Relaxed point defects in OsTeS (Pbca)

Each is one defect in a periodic cell, named by the atoms that it adds and removes. Nearby atoms may have rearranged, and its site needn't be the most stable one. Unless it was free, the lattice is the bulk crystal's, which may come from another functional.

One interstitial S atom (Os32S33Te32, charge +1, atomic moments summing to 0.8 μB), loosely relaxed in r2SCAN+rVV10:
97
Lattice="0 12.2929 0 12.079 6.1464 0 0 6.1464 -12.1081" pbc="T T T"
S 5.304 19.422 -11.957
S 3.77 11.233 -11.343
S 9.811 11.183 -11.326
S 5.271 14.25 -11.328
S 11.326 14.255 -11.335
S 3.704 17.218 -11.305
S 9.822 17.338 -11.326
S 11.316 20.41 -11.336
Os 3.105 7.24 -10.707
Os 5.938 10.432 -10.67
Os 3.093 13.389 -10.676
Os 9.174 13.406 -10.689
Os 5.948 16.412 -10.65
Os 11.992 16.468 -10.684
Os 9.171 19.557 -10.685
Os 11.993 22.618 -10.68
S 5.11 8.431 -10.428
Te 0.716 6.546 -9.938
Te 2.261 9.646 -9.941
Te 8.322 9.631 -9.94
Te 0.72 12.696 -9.95
Te 6.806 12.751 -9.943
Te 2.267 15.739 -9.921
Te 8.344 15.749 -9.944
Te 6.941 18.676 -9.737
Te 3.768 6.515 -8.18
Te 3.759 12.691 -8.23
Te 9.806 12.694 -8.234
Te 5.311 15.751 -8.214
Te 11.356 15.765 -8.224
Te 9.812 18.839 -8.217
Te 11.352 21.907 -8.225
Te 5.357 9.649 -8.076
Os 0.097 7.246 -7.498
Os 2.941 10.318 -7.491
Os 8.984 10.333 -7.492
Os 0.097 13.394 -7.497
Os 6.139 13.402 -7.503
Os 2.935 16.466 -7.484
Os 8.988 16.47 -7.492
Os 6.154 7.248 -7.388
S 2.261 8.102 -6.851
S 0.758 11.174 -6.853
S 2.263 14.243 -6.862
S 8.314 14.256 -6.869
S 0.759 5.023 -6.85
S 8.316 8.109 -6.829
S 6.858 11.224 -6.838
S 6.803 17.313 -6.82
S 3.775 10.35 -5.263
S 9.828 10.352 -5.264
S 5.281 13.432 -5.287
S 11.334 13.426 -5.274
S 3.774 16.504 -5.264
S 9.825 16.503 -5.27
S 11.323 19.578 -5.269
S 5.275 7.288 -5.22
Os 5.971 11.198 -4.652
Os 9.157 14.278 -4.65
Os 3.098 8.135 -4.618
Os 9.148 8.134 -4.618
Os 11.994 11.21 -4.626
Os 3.092 14.282 -4.634
Os 5.951 17.362 -4.622
Os 11.991 17.359 -4.624
Te 6.792 15.015 -3.984
Te 0.715 2.692 -3.903
Te 2.285 5.767 -3.897
Te 0.721 8.841 -3.898
Te 6.773 8.835 -3.884
Te 2.282 11.914 -3.905
Te 8.342 11.912 -3.903
Te 8.33 18.059 -3.891
Te 5.289 11.846 -2.289
Te 5.313 5.762 -2.166
Te 3.738 8.824 -2.172
Te 9.779 8.84 -2.17
Te 11.349 11.913 -2.179
Te 3.729 15.008 -2.221
Te 9.784 14.987 -2.192
Te 11.333 18.057 -2.174
Os 6.109 14.262 -1.597
Os 2.917 11.19 -1.457
Os 0.079 1.987 -1.444
Os 2.934 5.065 -1.447
Os 0.076 8.139 -1.446
Os 6.117 8.132 -1.431
Os 8.978 11.211 -1.446
Os 8.961 17.344 -1.443
S 0.753 4.209 -0.805
S 6.759 4.16 -0.786
S 2.253 7.279 -0.801
S 8.307 7.272 -0.799
S 0.745 10.354 -0.801
S 6.795 10.356 -0.793
S 2.234 13.411 -0.833
S 8.337 13.426 -0.825

One interstitial S atom (Os32S33Te32, charge -1, atomic moments summing to 0.8 μB), loosely relaxed in r2SCAN+rVV10:
97
Lattice="0 12.2929 0 12.079 6.1464 0 0 6.1464 -12.1081" pbc="T T T"
S 3.024 9.169 -12.046
S 9.813 11.17 -11.324
S 3.948 11.408 -11.311
S 5.298 14.281 -11.322
S 11.291 14.25 -11.322
S 3.787 17.284 -11.33
S 9.808 17.322 -11.326
S 5.37 20.362 -11.313
S 11.326 20.392 -11.313
Os 3.103 7.169 -10.686
Os 6.003 10.337 -10.668
Os 9.146 13.389 -10.674
Os 3.13 13.464 -10.663
Os 5.965 16.457 -10.674
Os 11.924 16.456 -10.665
Os 9.17 19.53 -10.667
Os 11.975 22.61 -10.684
Te 0.722 6.517 -9.935
Te 8.35 9.598 -9.935
Te 0.76 12.665 -9.932
Te 6.786 12.698 -9.933
Te 2.261 15.76 -9.915
Te 8.333 15.756 -9.938
Te 6.795 18.825 -9.938
Te 2.152 9.565 -9.766
Te 3.76 6.524 -8.205
Te 5.318 9.619 -8.229
Te 3.763 12.695 -8.219
Te 9.797 12.679 -8.225
Te 11.328 15.743 -8.208
Te 5.311 15.754 -8.23
Te 9.804 18.824 -8.22
Te 11.351 21.897 -8.223
Os 0.087 7.235 -7.485
Os 6.131 7.245 -7.497
Os 8.983 10.319 -7.489
Os 0.095 13.388 -7.487
Os 6.138 13.389 -7.489
Os 2.936 16.469 -7.486
Os 8.972 16.466 -7.482
Os 2.955 10.346 -7.447
S 8.303 8.101 -6.851
S 2.253 14.248 -6.858
S 0.761 5.021 -6.843
S 2.258 8.104 -6.832
S 0.762 11.175 -6.833
S 6.806 11.166 -6.843
S 8.302 14.246 -6.848
S 6.801 17.318 -6.849
S 5.288 7.268 -5.269
S 9.822 10.336 -5.261
S 5.284 13.41 -5.273
S 11.323 13.41 -5.263
S 3.787 16.479 -5.274
S 9.822 16.482 -5.258
S 11.319 19.563 -5.265
S 3.799 10.334 -5.245
Os 3.096 14.24 -4.651
Os 3.112 8.111 -4.626
Os 9.141 8.12 -4.621
Os 5.953 11.198 -4.62
Os 11.994 11.189 -4.618
Os 9.152 14.261 -4.623
Os 5.96 17.347 -4.625
Os 11.988 17.34 -4.619
Te 0.73 2.671 -3.881
Te 2.285 5.762 -3.903
Te 0.734 8.825 -3.883
Te 6.773 8.832 -3.888
Te 2.285 11.887 -3.894
Te 8.325 11.902 -3.888
Te 6.79 14.985 -3.898
Te 8.327 18.052 -3.891
Te 3.863 15.02 -2.303
Te 5.323 5.773 -2.177
Te 3.776 8.813 -2.192
Te 9.777 8.838 -2.177
Te 5.289 11.911 -2.175
Te 11.342 11.896 -2.17
Te 9.794 14.97 -2.169
Te 11.335 18.028 -2.179
Os 2.94 5.128 -1.457
Os 2.915 11.115 -1.451
Os 0.045 1.948 -1.44
Os 0.084 8.122 -1.437
Os 6.146 8.124 -1.43
Os 8.964 11.2 -1.441
Os 6.194 14.269 -1.444
Os 8.973 17.338 -1.443
S 0.704 4.216 -0.793
S 6.826 4.187 -0.79
S 2.264 7.293 -0.782
S 8.307 7.264 -0.793
S 0.748 10.298 -0.792
S 6.804 10.339 -0.797
S 2.089 13.165 -0.814
S 8.32 13.408 -0.783

Os in place of one Te atom (Os33S32Te31, charge +2), loosely relaxed in r2SCAN+rVV10:
96
Lattice="0 12.2929 0 12.079 6.1464 0 0 6.1464 -12.1081" pbc="T T T"
S 3.773 11.16 -11.32
S 9.806 11.177 -11.326
S 5.285 14.237 -11.318
S 11.389 14.183 -11.289
S 3.77 17.296 -11.314
S 9.809 17.314 -11.331
S 5.279 20.393 -11.328
S 11.304 20.407 -11.306
Os 5.96 10.316 -10.678
Os 3.095 13.377 -10.665
Os 9.163 13.365 -10.657
Os 5.955 16.46 -10.672
Os 12.01 16.478 -10.704
Os 9.125 19.531 -10.676
Os 2.872 7.129 -10.595
Os 12.057 22.785 -10.627
Os 0.597 6.649 -10.021
Te 2.269 9.604 -9.915
Te 8.335 9.597 -9.944
Te 0.721 12.696 -9.948
Te 6.772 12.678 -9.945
Te 8.336 15.748 -9.949
Te 2.313 15.773 -9.914
Te 6.748 18.828 -9.944
Te 11.354 15.762 -8.253
Te 3.717 6.5 -8.188
Te 5.315 9.6 -8.221
Te 9.794 12.645 -8.231
Te 3.755 12.674 -8.217
Te 5.332 15.742 -8.211
Te 9.779 18.824 -8.226
Te 11.367 21.895 -8.208
Os 0.164 7.16 -7.668
Os 6.106 7.227 -7.504
Os 2.935 10.301 -7.482
Os 8.985 10.3 -7.496
Os 0.085 13.372 -7.505
Os 6.145 13.371 -7.494
Os 2.949 16.435 -7.465
Os 8.981 16.447 -7.498
S 0.789 4.996 -6.865
S 8.294 8.083 -6.851
S 2.27 8.099 -6.833
S 0.756 11.153 -6.837
S 6.796 11.151 -6.839
S 2.27 14.214 -6.833
S 8.31 14.235 -6.847
S 6.797 17.303 -6.844
S 5.282 7.27 -5.259
S 3.779 10.342 -5.253
S 9.811 10.34 -5.262
S 5.284 13.412 -5.26
S 11.307 13.432 -5.283
S 9.812 16.49 -5.261
S 11.319 19.567 -5.268
S 3.782 16.476 -5.241
Os 11.995 11.214 -4.654
Os 3.094 8.12 -4.612
Os 9.138 8.116 -4.62
Os 5.95 11.196 -4.614
Os 3.097 14.261 -4.595
Os 9.136 14.265 -4.627
Os 5.951 17.341 -4.615
Os 11.992 17.347 -4.617
Te 0.715 2.696 -3.906
Te 2.287 5.753 -3.892
Te 0.719 8.837 -3.884
Te 6.763 8.828 -3.891
Te 2.288 11.895 -3.882
Te 8.325 11.899 -3.894
Te 6.762 14.976 -3.89
Te 8.323 18.046 -3.891
Te 5.308 5.758 -2.167
Te 3.748 8.832 -2.161
Te 9.782 8.843 -2.17
Te 5.306 11.905 -2.166
Te 11.345 11.924 -2.182
Te 9.776 14.983 -2.171
Te 11.341 18.066 -2.177
Te 3.74 14.985 -2.146
Os 0.084 1.993 -1.454
Os 2.931 5.057 -1.431
Os 6.121 8.124 -1.433
Os 0.068 8.15 -1.417
Os 2.934 11.194 -1.428
Os 8.977 11.21 -1.446
Os 6.114 14.277 -1.439
Os 8.976 17.349 -1.441
S 0.755 4.215 -0.812
S 6.795 4.204 -0.798
S 2.26 7.281 -0.791
S 8.307 7.277 -0.794
S 6.795 10.349 -0.796
S 0.76 10.379 -0.782
S 2.232 13.397 -0.8
S 8.3 13.422 -0.8

Os in place of one Te atom (Os33S32Te31, charge -2), loosely relaxed in r2SCAN+rVV10:
96
Lattice="0 12.2929 0 12.079 6.1464 0 0 6.1464 -12.1081" pbc="T T T"
S 3.776 11.149 -11.291
S 9.83 11.189 -11.328
S 5.277 14.238 -11.309
S 3.779 17.3 -11.308
S 9.833 17.298 -11.314
S 5.289 20.376 -11.321
S 11.317 20.376 -11.298
S 11.48 14.104 -11.201
Os 3.053 7.21 -10.652
Os 5.971 10.301 -10.664
Os 3.108 13.388 -10.657
Os 9.141 13.367 -10.661
Os 5.964 16.447 -10.664
Os 12.006 16.454 -10.67
Os 9.151 19.516 -10.663
Os 12.013 22.694 -10.657
Os 0.693 6.584 -10.002
Te 2.26 9.554 -9.908
Te 8.353 9.592 -9.945
Te 0.735 12.67 -9.937
Te 6.778 12.67 -9.944
Te 8.344 15.732 -9.939
Te 2.286 15.787 -9.928
Te 6.784 18.809 -9.929
Te 9.847 12.645 -8.255
Te 3.723 6.521 -8.219
Te 5.321 9.589 -8.218
Te 3.758 12.672 -8.216
Te 5.323 15.739 -8.212
Te 11.351 15.728 -8.234
Te 9.806 18.81 -8.219
Te 11.38 21.912 -8.221
Os 0.096 7.237 -7.538
Os 6.127 7.22 -7.489
Os 2.951 10.304 -7.479
Os 8.989 10.293 -7.491
Os 0.093 13.382 -7.489
Os 6.14 13.366 -7.495
Os 2.952 16.45 -7.474
Os 8.983 16.45 -7.484
S 0.781 5.036 -6.842
S 2.272 8.096 -6.837
S 8.305 8.081 -6.843
S 0.762 11.154 -6.841
S 6.812 11.153 -6.841
S 2.267 14.233 -6.837
S 8.327 14.223 -6.845
S 6.802 17.299 -6.833
S 5.285 7.268 -5.261
S 3.79 10.342 -5.252
S 9.835 10.338 -5.263
S 5.291 13.411 -5.264
S 11.327 13.419 -5.258
S 9.828 16.478 -5.258
S 11.327 19.563 -5.26
S 3.784 16.481 -5.246
Os 3.114 8.123 -4.6
Os 9.149 8.122 -4.61
Os 5.965 11.194 -4.609
Os 12.009 11.203 -4.613
Os 3.11 14.262 -4.605
Os 9.146 14.265 -4.602
Os 5.955 17.342 -4.602
Os 11.997 17.343 -4.606
Te 0.733 2.685 -3.878
Te 2.294 5.757 -3.872
Te 0.733 8.828 -3.869
Te 6.773 8.823 -3.879
Te 2.289 11.902 -3.876
Te 8.341 11.898 -3.882
Te 6.775 14.976 -3.883
Te 8.333 18.05 -3.887
Te 5.31 5.756 -2.153
Te 3.751 8.828 -2.155
Te 5.31 11.9 -2.161
Te 11.359 11.902 -2.155
Te 9.801 14.977 -2.156
Te 11.353 18.054 -2.161
Te 9.806 8.825 -2.146
Te 3.747 14.965 -2.144
Os 0.097 1.969 -1.426
Os 2.939 5.043 -1.42
Os 0.092 8.129 -1.414
Os 6.123 8.125 -1.426
Os 2.94 11.188 -1.432
Os 8.982 11.196 -1.435
Os 6.138 14.266 -1.437
Os 8.977 17.341 -1.443
S 0.765 4.178 -0.769
S 6.805 4.19 -0.781
S 2.268 7.261 -0.771
S 8.311 7.269 -0.782
S 6.809 10.339 -0.779
S 0.767 10.35 -0.772
S 2.249 13.391 -0.762
S 8.316 13.41 -0.779

Os in place of one Te atom (Os33S32Te31, charge +1, atomic moments summing to 1 μB), loosely relaxed in r2SCAN+rVV10:
96
Lattice="0 12.2929 0 12.079 6.1464 0 0 6.1464 -12.1081" pbc="T T T"
S 3.768 11.156 -11.313
S 9.812 11.182 -11.327
S 5.28 14.235 -11.316
S 11.413 14.192 -11.286
S 3.765 17.291 -11.31
S 9.804 17.313 -11.329
S 5.285 20.393 -11.331
S 11.309 20.399 -11.305
Os 5.961 10.314 -10.68
Os 3.094 13.383 -10.665
Os 9.159 13.362 -10.658
Os 5.955 16.455 -10.67
Os 11.997 16.479 -10.688
Os 9.127 19.533 -10.675
Os 2.911 7.153 -10.609
Os 12.038 22.758 -10.64
Os 0.618 6.649 -10.034
Te 2.257 9.596 -9.912
Te 8.337 9.601 -9.946
Te 0.72 12.697 -9.948
Te 6.772 12.678 -9.946
Te 8.337 15.744 -9.946
Te 2.302 15.783 -9.92
Te 6.752 18.823 -9.946
Te 3.714 6.51 -8.19
Te 5.314 9.603 -8.224
Te 9.801 12.648 -8.238
Te 3.752 12.676 -8.219
Te 5.329 15.743 -8.211
Te 11.349 15.751 -8.244
Te 9.779 18.824 -8.226
Te 11.368 21.9 -8.215
Os 0.137 7.177 -7.629
Os 6.11 7.229 -7.506
Os 2.937 10.302 -7.484
Os 8.986 10.299 -7.495
Os 0.082 13.376 -7.5
Os 6.14 13.371 -7.494
Os 2.949 16.442 -7.468
Os 8.979 16.451 -7.495
S 0.785 5.006 -6.862
S 2.267 8.096 -6.842
S 8.295 8.084 -6.849
S 0.753 11.153 -6.842
S 6.8 11.153 -6.844
S 2.266 14.22 -6.839
S 8.312 14.232 -6.85
S 6.796 17.305 -6.845
S 5.282 7.272 -5.264
S 3.778 10.342 -5.255
S 9.814 10.342 -5.262
S 5.283 13.413 -5.262
S 11.314 13.428 -5.278
S 9.812 16.49 -5.261
S 11.318 19.567 -5.267
S 3.781 16.479 -5.244
Os 3.095 8.12 -4.614
Os 9.137 8.121 -4.618
Os 5.951 11.196 -4.618
Os 11.996 11.212 -4.644
Os 3.096 14.262 -4.602
Os 9.137 14.267 -4.623
Os 5.95 17.344 -4.615
Os 11.99 17.346 -4.619
Te 0.717 2.693 -3.904
Te 2.286 5.753 -3.887
Te 0.72 8.834 -3.884
Te 6.761 8.827 -3.888
Te 2.287 11.897 -3.884
Te 8.325 11.902 -3.895
Te 6.762 14.977 -3.892
Te 8.323 18.049 -3.892
Te 5.304 5.758 -2.165
Te 3.744 8.829 -2.164
Te 9.786 8.839 -2.168
Te 5.308 11.904 -2.168
Te 11.344 11.92 -2.175
Te 3.741 14.978 -2.15
Te 9.779 14.984 -2.169
Te 11.342 18.063 -2.178
Os 0.084 1.987 -1.456
Os 2.927 5.05 -1.429
Os 0.073 8.147 -1.422
Os 6.118 8.126 -1.433
Os 2.935 11.193 -1.433
Os 8.972 11.206 -1.448
Os 6.118 14.276 -1.44
Os 8.976 17.351 -1.444
S 0.748 4.207 -0.801
S 6.797 4.204 -0.799
S 2.261 7.274 -0.788
S 8.31 7.279 -0.793
S 6.793 10.348 -0.792
S 0.758 10.372 -0.782
S 2.235 13.393 -0.794
S 8.304 13.42 -0.799

Os in place of one S atom (Os33S31Te32, charge +2), loosely relaxed in r2SCAN+rVV10:
96
Lattice="0 12.2929 0 12.079 6.1464 0 0 6.1464 -12.1081" pbc="T T T"
S 3.762 11.212 -11.338
S 9.819 11.181 -11.321
S 5.282 14.227 -11.328
S 11.317 14.252 -11.329
S 3.78 17.299 -11.328
S 9.829 17.321 -11.315
Os 5.379 20.37 -11.265
S 11.332 20.39 -11.319
Os 3.216 7.275 -10.725
Os 5.923 10.307 -10.707
Os 3.105 13.395 -10.68
Os 9.167 13.395 -10.674
Os 5.96 16.412 -10.683
Os 12.002 16.455 -10.679
Os 9.182 19.538 -10.668
Os 11.994 22.607 -10.675
Te 0.729 6.535 -9.94
Te 2.292 9.628 -9.934
Te 8.347 9.622 -9.94
Te 0.729 12.687 -9.941
Te 6.799 12.714 -9.921
Te 2.288 15.755 -9.938
Te 8.347 15.753 -9.942
Te 6.805 18.768 -9.912
Te 3.742 6.529 -8.195
Te 5.308 9.612 -8.204
Te 3.751 12.691 -8.223
Te 9.796 12.687 -8.215
Te 5.316 15.754 -8.217
Te 11.353 15.759 -8.221
Te 9.799 18.834 -8.215
Te 11.352 21.905 -8.215
Os 0.089 7.241 -7.49
Os 6.121 7.247 -7.47
Os 2.932 10.315 -7.497
Os 8.97 10.322 -7.489
Os 0.089 13.387 -7.488
Os 6.128 13.389 -7.485
Os 2.935 16.466 -7.494
Os 8.974 16.471 -7.495
S 2.246 8.109 -6.85
S 2.261 14.243 -6.85
S 8.305 14.247 -6.852
S 0.75 5.02 -6.846
S 8.3 8.1 -6.841
S 0.75 11.168 -6.845
S 6.793 11.17 -6.839
S 6.798 17.317 -6.845
S 5.279 7.275 -5.26
S 3.774 10.346 -5.262
S 9.816 10.342 -5.264
S 5.275 13.416 -5.267
S 11.317 13.417 -5.267
S 3.772 16.49 -5.265
S 9.815 16.491 -5.263
S 11.317 19.565 -5.264
Os 3.101 8.119 -4.631
Os 9.138 8.124 -4.62
Os 5.949 11.204 -4.613
Os 11.984 11.201 -4.62
Os 3.098 14.27 -4.618
Os 9.14 14.272 -4.623
Os 11.986 17.346 -4.619
Os 5.947 17.353 -4.629
Te 0.711 2.683 -3.897
Te 2.282 5.754 -3.901
Te 0.72 8.827 -3.896
Te 6.762 8.832 -3.892
Te 2.28 11.896 -3.896
Te 8.329 11.9 -3.89
Te 6.764 14.998 -3.927
Te 8.327 18.05 -3.894
Te 5.302 5.759 -2.183
Te 3.74 8.821 -2.177
Te 9.78 8.83 -2.174
Te 5.292 11.873 -2.163
Te 11.346 11.904 -2.172
Te 3.717 14.98 -2.181
Te 9.783 14.977 -2.178
Te 11.34 18.046 -2.171
Os 0.078 1.974 -1.432
Os 2.936 5.052 -1.441
Os 0.077 8.124 -1.438
Os 6.118 8.115 -1.431
Os 2.92 11.187 -1.437
Os 8.977 11.197 -1.435
Os 6.081 14.232 -1.387
Os 8.97 17.339 -1.436
S 0.75 4.2 -0.798
S 6.797 4.203 -0.808
S 2.257 7.27 -0.804
S 8.311 7.266 -0.797
S 0.745 10.339 -0.796
S 6.8 10.331 -0.791
S 2.22 13.386 -0.811
S 8.332 13.404 -0.799

Os in place of one S atom (Os33S31Te32, charge -2), loosely relaxed in r2SCAN+rVV10:
96
Lattice="0 12.2929 0 12.079 6.1464 0 0 6.1464 -12.1081" pbc="T T T"
Os 5.297 20.375 -11.354
S 3.784 11.19 -11.322
S 9.811 11.185 -11.309
S 11.302 14.249 -11.317
S 5.27 14.265 -11.326
S 3.775 17.318 -11.313
S 9.82 17.325 -11.315
S 11.334 20.38 -11.319
Os 5.977 10.343 -10.655
Os 3.105 13.387 -10.675
Os 9.146 13.409 -10.677
Os 5.956 16.443 -10.678
Os 11.996 16.457 -10.675
Os 9.189 19.537 -10.677
Os 11.98 22.595 -10.67
Os 3.07 7.205 -10.64
Te 6.722 18.884 -9.971
Te 0.705 6.514 -9.918
Te 2.293 9.584 -9.948
Te 8.334 9.602 -9.931
Te 0.741 12.671 -9.942
Te 6.781 12.694 -9.939
Te 2.286 15.75 -9.945
Te 8.321 15.767 -9.942
Te 5.308 9.574 -8.254
Te 3.761 6.522 -8.211
Te 3.765 12.67 -8.235
Te 9.788 12.687 -8.227
Te 5.31 15.755 -8.232
Te 11.349 15.752 -8.226
Te 9.79 18.834 -8.232
Te 11.344 21.895 -8.222
Os 0.072 7.24 -7.478
Os 2.934 10.309 -7.497
Os 8.975 10.324 -7.487
Os 0.087 13.379 -7.493
Os 6.127 13.396 -7.494
Os 2.932 16.458 -7.49
Os 8.978 16.471 -7.493
Os 6.132 7.242 -7.448
S 6.788 11.168 -6.856
S 2.264 14.236 -6.858
S 8.3 14.249 -6.856
S 6.801 17.323 -6.85
S 0.754 5.016 -6.841
S 2.254 8.09 -6.846
S 8.291 8.104 -6.842
S 0.761 11.162 -6.847
S 3.779 10.338 -5.271
S 9.815 10.348 -5.261
S 5.281 13.415 -5.279
S 11.325 13.415 -5.257
S 3.783 16.484 -5.269
S 9.823 16.494 -5.266
S 11.323 19.568 -5.266
S 5.274 7.28 -5.248
Os 3.098 8.126 -4.613
Os 9.143 8.125 -4.617
Os 5.949 11.199 -4.619
Os 11.993 11.197 -4.609
Os 3.102 14.265 -4.627
Os 9.154 14.277 -4.636
Os 11.994 17.35 -4.616
Os 5.955 17.355 -4.632
Te 0.732 2.68 -3.884
Te 2.29 5.755 -3.887
Te 0.727 8.832 -3.886
Te 6.766 8.832 -3.885
Te 2.291 11.902 -3.886
Te 8.32 11.914 -3.891
Te 6.783 15.003 -3.937
Te 8.324 18.054 -3.889
Te 5.315 5.747 -2.17
Te 3.75 8.834 -2.168
Te 9.785 8.835 -2.168
Te 5.307 11.896 -2.171
Te 11.348 11.905 -2.164
Te 3.758 14.972 -2.169
Te 9.791 14.976 -2.175
Te 11.342 18.052 -2.166
Os 6.157 14.238 -1.486
Os 0.078 1.976 -1.436
Os 2.934 5.051 -1.439
Os 0.091 8.128 -1.437
Os 6.123 8.121 -1.438
Os 2.93 11.197 -1.437
Os 8.975 11.202 -1.44
Os 8.971 17.344 -1.439
S 0.764 4.193 -0.788
S 6.807 4.176 -0.782
S 2.267 7.267 -0.792
S 8.296 7.265 -0.788
S 0.757 10.342 -0.785
S 6.796 10.338 -0.786
S 2.239 13.41 -0.783
S 8.321 13.404 -0.796

Os in place of one S atom (Os33S31Te32, charge -4, atomic moments summing to 1.8 μB), loosely relaxed in r2SCAN+rVV10:
96
Lattice="0 12.2929 0 12.079 6.1464 0 0 6.1464 -12.1081" pbc="T T T"
Os 4.254 8.943 -11.729
S 3.959 11.333 -11.421
S 9.824 11.19 -11.308
S 11.319 14.241 -11.318
S 5.29 14.265 -11.307
S 3.779 17.32 -11.314
S 9.819 17.332 -11.313
S 11.316 20.363 -11.318
Os 6.042 10.472 -10.722
Os 3.108 13.386 -10.651
Os 9.166 13.43 -10.67
Os 11.975 16.448 -10.679
Os 5.946 16.452 -10.669
Os 9.177 19.532 -10.678
Os 11.963 22.573 -10.663
Os 2.981 7.054 -10.562
Te 6.594 19.006 -10.128
Te 0.667 6.463 -9.889
Te 2.262 9.493 -9.889
Te 8.315 9.594 -9.947
Te 0.748 12.649 -9.94
Te 6.826 12.737 -9.901
Te 2.277 15.718 -9.934
Te 8.311 15.798 -9.946
Te 5.306 9.597 -8.307
Te 3.756 6.499 -8.202
Te 3.764 12.657 -8.227
Te 9.778 12.682 -8.214
Te 11.337 15.739 -8.226
Te 5.308 15.763 -8.238
Te 9.77 18.826 -8.248
Te 11.33 21.873 -8.223
Os 0.053 7.229 -7.465
Os 6.122 7.257 -7.496
Os 2.944 10.305 -7.474
Os 8.969 10.316 -7.49
Os 0.082 13.366 -7.492
Os 6.123 13.408 -7.483
Os 2.931 16.44 -7.475
Os 8.972 16.471 -7.493
S 8.284 8.097 -6.856
S 6.775 11.159 -6.854
S 2.254 14.217 -6.863
S 6.799 17.338 -6.874
S 0.748 5.001 -6.837
S 2.252 8.08 -6.829
S 0.758 11.149 -6.846
S 8.29 14.258 -6.838
S 5.287 7.281 -5.282
S 3.788 10.331 -5.267
S 9.807 10.349 -5.256
S 5.271 13.407 -5.269
S 3.796 16.467 -5.274
S 9.822 16.489 -5.269
S 11.316 19.559 -5.268
S 11.323 13.413 -5.242
Os 3.113 8.118 -4.608
Os 9.141 8.128 -4.621
Os 5.94 11.202 -4.61
Os 11.989 11.196 -4.604
Os 3.096 14.23 -4.643
Os 9.157 14.281 -4.626
Os 11.987 17.338 -4.62
Os 5.968 17.359 -4.645
Te 0.742 2.681 -3.877
Te 2.286 5.76 -3.893
Te 0.74 8.83 -3.874
Te 6.77 8.841 -3.88
Te 2.28 11.893 -3.885
Te 8.306 11.93 -3.87
Te 6.79 15.003 -3.895
Te 8.328 18.06 -3.89
Te 5.339 5.781 -2.202
Te 3.767 8.84 -2.165
Te 9.801 8.85 -2.173
Te 11.349 11.902 -2.155
Te 5.296 11.951 -2.157
Te 3.825 15.018 -2.243
Te 9.803 14.978 -2.16
Te 11.352 18.049 -2.169
Os 2.98 5.064 -1.472
Os 6.179 14.329 -1.491
Os 0.083 1.966 -1.433
Os 0.102 8.119 -1.428
Os 6.139 8.132 -1.43
Os 2.932 11.172 -1.438
Os 8.964 11.205 -1.427
Os 8.988 17.36 -1.442
S 0.799 4.179 -0.768
S 6.854 4.194 -0.786
S 2.268 7.271 -0.784
S 8.311 7.277 -0.783
S 0.769 10.324 -0.771
S 6.791 10.355 -0.776
S 2.202 13.342 -0.768
S 8.261 13.424 -0.759

Os in place of one S atom (Os33S31Te32, charge +1, atomic moments summing to 0.9 μB), loosely relaxed in r2SCAN+rVV10:
96
Lattice="0 12.2929 0 12.079 6.1464 0 0 6.1464 -12.1081" pbc="T T T"
S 3.759 11.208 -11.331
S 9.817 11.177 -11.319
S 5.282 14.232 -11.328
S 11.32 14.248 -11.324
S 3.778 17.301 -11.323
S 9.829 17.32 -11.317
Os 5.382 20.369 -11.263
S 11.336 20.389 -11.32
Os 3.166 7.256 -10.699
Os 5.928 10.305 -10.691
Os 3.108 13.394 -10.677
Os 9.159 13.393 -10.673
Os 5.962 16.414 -10.683
Os 12.004 16.459 -10.68
Os 9.191 19.535 -10.669
Os 11.995 22.605 -10.673
Te 0.713 6.535 -9.939
Te 2.296 9.616 -9.942
Te 8.349 9.617 -9.942
Te 0.734 12.686 -9.942
Te 6.795 12.713 -9.92
Te 2.29 15.756 -9.94
Te 8.345 15.752 -9.943
Te 6.81 18.78 -9.913
Te 3.744 6.532 -8.207
Te 5.307 9.602 -8.21
Te 3.748 12.689 -8.221
Te 9.791 12.687 -8.217
Te 5.317 15.752 -8.221
Te 11.356 15.76 -8.223
Te 9.802 18.832 -8.219
Te 11.353 21.902 -8.218
Os 0.083 7.239 -7.49
Os 6.117 7.24 -7.465
Os 2.936 10.313 -7.498
Os 8.972 10.318 -7.492
Os 0.09 13.385 -7.49
Os 6.124 13.386 -7.486
Os 2.938 16.463 -7.496
Os 8.977 16.468 -7.495
S 2.249 8.1 -6.85
S 2.26 14.244 -6.851
S 8.302 14.247 -6.852
S 0.752 5.019 -6.848
S 8.298 8.096 -6.845
S 0.755 11.166 -6.847
S 6.792 11.167 -6.845
S 6.798 17.313 -6.844
S 5.279 7.278 -5.258
S 3.773 10.344 -5.262
S 9.813 10.343 -5.264
S 5.273 13.416 -5.267
S 11.318 13.42 -5.265
S 3.773 16.494 -5.266
S 9.818 16.493 -5.264
S 11.318 19.568 -5.265
Os 3.098 8.122 -4.624
Os 9.136 8.124 -4.621
Os 5.95 11.203 -4.616
Os 11.986 11.202 -4.621
Os 3.096 14.273 -4.62
Os 9.139 14.276 -4.624
Os 11.99 17.349 -4.619
Os 5.95 17.354 -4.626
Te 0.713 2.684 -3.896
Te 2.281 5.754 -3.897
Te 0.719 8.83 -3.895
Te 6.761 8.831 -3.89
Te 2.284 11.899 -3.894
Te 8.327 11.903 -3.892
Te 6.764 14.995 -3.927
Te 8.328 18.05 -3.892
Te 5.302 5.76 -2.18
Te 3.741 8.826 -2.175
Te 9.78 8.832 -2.173
Te 5.297 11.881 -2.164
Te 11.347 11.905 -2.173
Te 3.721 14.979 -2.18
Te 9.784 14.978 -2.177
Te 11.34 18.048 -2.171
Os 0.076 1.976 -1.436
Os 2.935 5.055 -1.443
Os 0.08 8.126 -1.439
Os 6.119 8.118 -1.433
Os 2.924 11.192 -1.439
Os 8.977 11.201 -1.438
Os 6.08 14.239 -1.407
Os 8.969 17.34 -1.438
S 0.752 4.2 -0.798
S 6.789 4.199 -0.805
S 2.261 7.273 -0.801
S 8.31 7.267 -0.795
S 0.749 10.342 -0.795
S 6.801 10.333 -0.792
S 2.233 13.398 -0.807
S 8.33 13.405 -0.795
